Relaxed point defects in SiSeS (P21/c)

Each is one defect in a periodic cell, named by the atoms that it adds and removes. Nearby atoms may have rearranged, and its site needn't be the most stable one. Unless it was free, the lattice is the bulk crystal's, which may come from another functional.

Cd in place of one Si atom (CdS16Se16Si15, charge -2), relaxed in r2SCAN+rVV10:
48
Lattice="5.0347 -7.6851 5.6134 5.0347 7.6851 5.6134 -3.2261 0 11.9167" pbc="T T T"
Se 1.045 1.009 3.321
Si 4.375 -1.014 4.923
Si 4.323 6.596 4.918
S 3.659 0.877 5.618
Se 3.177 4.683 5.619
Se 3.289 -2.871 5.662
S -0.225 -0.832 6.132
Cd 5.675 -6.571 6.367
Si 3.593 4.802 7.824
Si 3.626 -2.874 7.932
Se 6.035 0.985 8.529
S 5.623 4.67 8.526
S 2.901 -4.745 8.62
Se 2.477 -1.011 8.593
S 2.87 2.933 8.611
S 5.606 -2.968 8.682
Se -0.721 1.077 9.017
Si 4.897 2.812 9.262
Si 4.921 -4.895 9.419
Si 2.773 -0.992 10.852
Si 2.865 6.674 10.877
S 8.355 0.639 11.086
S 4.801 -0.877 11.519
S 2.077 0.907 11.548
Se 5.23 2.843 11.526
Se 1.735 4.82 11.503
Se 1.575 -2.772 11.574
Se 5.016 -4.704 11.707
S -1.968 -1.223 11.817
Si 4.1 1.01 12.235
Si 4.023 -6.618 12.373
Si 1.961 -2.766 13.828
Si 1.96 4.814 13.783
Se 7.648 -0.969 14.214
S 3.992 -2.804 14.434
Se 4.408 0.965 14.498
S 1.262 2.895 14.459
S 3.998 4.657 14.452
S 1.3 -4.639 14.572
Se 0.787 -0.962 14.582
Si 3.257 2.806 15.19
Si 3.331 -4.657 15.334
S 7.086 0.85 17.167
Se 3.702 -4.464 17.484
S 3.173 -0.883 17.509
Se 3.559 2.849 17.455
Si 2.456 1.01 18.196
Se 5.817 -1.116 20.125

Cd in place of one Si atom (CdS16Se16Si15), loosely relaxed in r2SCAN+rVV10:
48
Lattice="5.0347 -7.6851 5.6134 5.0347 7.6851 5.6134 -3.2261 0 11.9167" pbc="T T T"
Se 1.188 1.205 3.205
S 3.678 0.815 5.548
Se 3.605 4.894 5.51
Se 3.471 -2.964 5.707
S -0.092 -0.846 5.815
Si -0.814 1.035 6.577
Cd 4.025 -6.783 7.519
Si 3.744 4.83 7.766
Si 3.766 -2.769 7.964
S 2.963 2.961 8.425
Se 5.994 0.975 8.481
Se 2.498 -1.009 8.629
S 5.704 4.744 8.595
S 5.753 -2.78 8.728
S 3.06 -4.61 8.836
Se -0.626 0.786 8.812
Si 4.94 2.836 9.231
Si 5.154 -4.687 9.53
Si 9.251 -0.679 10.403
Si 2.907 6.679 10.845
Si 2.801 -1.012 10.907
S 7.949 0.813 10.96
Se 5.131 2.925 11.503
Se 1.756 -2.892 11.635
S 4.818 -0.828 11.577
S 2.034 0.872 11.569
Se 1.752 4.875 11.571
S -1.998 -0.277 11.734
Se 5.267 -4.673 11.804
Si 4.058 1.058 12.231
Si 1.999 4.963 13.848
Si 1.961 -2.986 13.916
Se 7.474 -1.121 14.182
S 1.167 -4.925 14.344
Se 4.415 1.083 14.488
S 1.268 3.045 14.471
Se 0.829 -1.132 14.569
S 3.992 4.838 14.61
S 3.855 -3.217 14.895
Si 3.11 -5.209 15.198
Si 3.269 2.912 15.206
Si 1.225 -1.07 16.815
S 7.254 0.924 17.035
Se 3.172 -5.724 17.44
S 3.244 -0.862 17.466
Se 3.596 2.851 17.462
Si 2.464 1.011 18.147
Se 5.822 -0.898 20.037

Cd in place of one Si atom (CdS16Se16Si15, charge +2), loosely relaxed in r2SCAN+rVV10:
48
Lattice="5.0347 -7.6851 5.6134 5.0347 7.6851 5.6134 -3.2261 0 11.9167" pbc="T T T"
Se 1.004 0.668 2.739
Cd 3.792 -4.911 4.875
S 3.786 0.917 5.515
Se 3.043 -2.58 5.709
Se 3.741 4.942 5.734
S -0.238 -1.139 5.903
Si -0.764 0.831 6.459
Si 3.625 -2.864 7.956
Si 3.654 4.853 8.012
S 5.703 -3.2 8.297
S 2.885 2.919 8.501
S 2.842 -4.752 8.578
Se 6.019 0.921 8.61
Se 2.616 -0.998 8.689
Se -0.295 0.892 8.716
S 5.648 4.654 8.751
Si 4.906 -5.069 8.958
Si 4.849 2.747 9.317
Si 9.192 -0.617 10.771
Si 2.739 6.575 10.941
Si 2.855 -1.066 10.965
Se 5.583 -5.226 11.137
S 7.855 0.767 11.458
Se 1.867 -3.013 11.6
S 2.007 0.773 11.628
Se 5.006 2.882 11.591
S 4.825 -0.889 11.719
Se 1.527 4.918 11.877
S -2.02 0.189 12.377
Si 4.014 0.993 12.357
Si 2.097 -2.931 13.851
Si 2.064 5.005 14.099
S 1.386 -4.961 14.302
Se 7.393 -1.11 14.316
Se 0.887 -1.155 14.539
Se 4.329 0.995 14.615
S 4.096 4.764 14.695
S 4.038 -3.129 14.751
S 1.262 3.142 14.769
Si 3.427 -5.146 15.031
Si 3.308 2.884 15.359
Si 1.282 -0.963 16.786
S 7.259 0.891 17.154
Se 3.353 -5.329 17.368
S 3.238 -0.949 17.575
Se 3.726 2.795 17.605
Si 2.542 0.989 18.26
Se 6.147 -0.684 20.406

Cd in place of one Si atom (CdS16Se16Si15, charge -1, atomic moments summing to 0.7 μB), relaxed in r2SCAN+rVV10:
48
Lattice="5.0347 -7.6851 5.6134 5.0347 7.6851 5.6134 -3.2261 0 11.9167" pbc="T T T"
Se 1.08 1.11 3.268
Si 4.388 -1.013 4.925
Si 4.315 6.503 4.92
S 3.675 0.877 5.628
Se 3.188 4.613 5.622
Se 3.281 -2.859 5.657
S -0.205 -0.797 6.02
Cd 5.584 -6.596 6.335
Si 3.601 4.769 7.837
Si 3.601 -2.829 7.923
Se 6.038 0.975 8.537
S 5.625 4.665 8.533
S 2.892 -4.713 8.624
Se 2.453 -0.982 8.605
S 2.869 2.921 8.646
S 5.593 -2.91 8.667
Se -0.711 1.037 8.984
Si 4.905 2.803 9.283
Si 4.899 -4.808 9.414
Si 2.853 6.702 10.841
Si 2.759 -0.984 10.866
S 8.279 0.528 11.146
S 4.787 -0.878 11.537
Se 5.234 2.839 11.542
Se 1.725 4.851 11.518
Se 1.589 -2.787 11.585
S 2.067 0.913 11.568
Se 5.044 -4.697 11.701
S -1.973 -1.228 11.83
Si 4.025 -6.613 12.338
Si 4.09 1.01 12.252
Si 1.961 -2.783 13.839
Si 2.001 4.842 13.795
Se 7.625 -0.985 14.171
S 3.994 -2.848 14.467
Se 4.414 0.971 14.513
S 1.285 2.934 14.47
S 4.031 4.682 14.459
S 1.289 -4.666 14.57
Se 0.805 -0.968 14.585
Si 3.286 2.824 15.199
Si 3.317 -4.716 15.312
S 7.082 0.874 17.145
Se 3.689 -4.53 17.486
S 3.189 -0.883 17.506
Se 3.585 2.852 17.464
Si 2.477 1.012 18.196
Se 5.843 -1.075 20.141

Cd in place of one Si atom (CdS16Se16Si15, charge +1, atomic moments summing to 0.7 μB), loosely relaxed in r2SCAN+rVV10:
48
Lattice="5.0347 -7.6851 5.6134 5.0347 7.6851 5.6134 -3.2261 0 11.9167" pbc="T T T"
Se 1.087 1.299 3.005
S 3.656 0.792 5.548
Se 3.567 4.927 5.506
Se 3.463 -2.988 5.674
S -0.056 -0.705 5.65
Si -0.836 1.087 6.554
Cd 3.725 -6.77 7.588
Si 3.733 4.832 7.76
Si 3.705 -2.733 7.919
S 2.953 2.969 8.425
Se 5.971 0.984 8.493
Se 2.477 -0.982 8.646
S 5.682 4.767 8.602
S 5.713 -2.758 8.67
Se -0.622 0.768 8.784
S 2.971 -4.554 8.853
Si 4.929 2.848 9.244
Si 5.06 -4.597 9.509
Si 9.32 -0.688 10.393
Si 2.895 6.725 10.825
Si 2.815 -1.023 10.927
S 8.116 0.915 10.866
Se 5.15 2.921 11.515
S 4.84 -0.833 11.572
S 2.054 0.862 11.586
Se 1.829 4.885 11.576
Se 1.774 -2.919 11.658
S -1.908 -0.389 11.746
Se 5.3 -4.655 11.755
Se -1.613 1.806 11.862
Si 4.081 1.051 12.241
Si 1.994 -2.992 13.94
Si 2.048 4.964 13.857
Se 7.384 -1.153 14.182
S 1.168 -4.917 14.433
Se 4.429 1.06 14.501
S 1.295 3.047 14.456
Se 0.875 -1.132 14.577
S 4.032 4.82 14.629
S 3.901 -3.257 14.913
Si 3.12 -5.225 15.22
Si 3.29 2.896 15.215
Si 1.237 -1.08 16.823
S 7.222 0.956 17.047
S 3.245 -0.86 17.495
Se 3.577 2.854 17.475
Si 2.446 1.014 18.155
Se 5.862 -0.899 20.034
